Relaxed surfaces of CTi3 (P63/mmc)

Miller indices refer to the conventional cell with roughly a = 3.0 Å, c = 14.1 Å. A slab's termination, or an adsorbate's site, needn't be the most stable one. Unless it was free, the lattice is the bulk crystal's, which may come from another functional.

A (0001) slab (4 C and 12 Ti atoms), relaxed in r2SCAN with the first 6 atoms held:
16
Lattice="3.0119 0 0 0 5.227 0 0 0 26.762" pbc="T T F"
Ti 0 1.744 12.166
Ti 1.506 4.357 12.166
Ti 1.506 0.871 14.596
Ti 0 3.485 14.596
C 0 0 15.789
C 1.506 2.613 15.789
Ti 0 1.739 7.44
Ti 1.506 4.353 7.44
C 1.506 2.613 8.535
C 0 5.226 8.535
Ti 1.506 0.871 9.778
Ti 0 3.485 9.778
Ti 0 1.744 16.995
Ti 1.506 4.357 16.995
Ti 1.506 0.846 19.341
Ti 0 3.459 19.341

A (10-12) slab (12 C and 36 Ti atoms), relaxed in r2SCAN:
48
Lattice="3.0119 0 0 0 15.4055 0 0 0 29.4416" pbc="T T F"
Ti 1.506 11.419 7.52
Ti 0 1.277 8.245
C 0 10.432 8.43
C 1.506 2.667 8.481
Ti 1.506 14.154 8.484
Ti 0 4.017 9.004
Ti 1.506 6.716 9.231
Ti 1.506 9.597 9.706
Ti 0 12.13 9.831
Ti 1.506 2.086 10.62
Ti 0 15.018 10.679
C 0 3.541 11.009
C 1.506 11.237 11.026
Ti 1.506 4.955 11.405
Ti 0 7.585 11.464
Ti 0 10.421 12.228
Ti 1.506 12.954 12.262
Ti 1.506 0.469 13.114
Ti 0 3.021 13.054
C 1.506 4.443 13.482
C 0 12.132 13.488
Ti 0 5.852 13.912
Ti 1.506 8.447 13.931
Ti 1.506 11.314 14.716
Ti 0 13.845 14.725
Ti 0 1.307 15.51
Ti 1.506 3.902 15.527
C 0 5.31 15.957
C 1.506 13.027 15.953
Ti 0 9.285 16.328
Ti 1.506 6.733 16.385
Ti 0 12.205 17.179
Ti 1.506 14.739 17.213
Ti 1.506 2.17 17.977
Ti 0 4.799 18.034
C 1.506 6.213 18.431
C 0 13.922 18.414
Ti 0 7.668 18.82
Ti 1.506 10.141 18.763
Ti 1.506 13.029 19.61
Ti 0 0.157 19.734
Ti 0 3.037 20.211
Ti 1.506 5.736 20.435
C 0 7.086 20.959
Ti 0 11.006 20.958
C 1.506 14.728 21.01
Ti 1.506 8.476 21.195
Ti 0 13.741 21.92
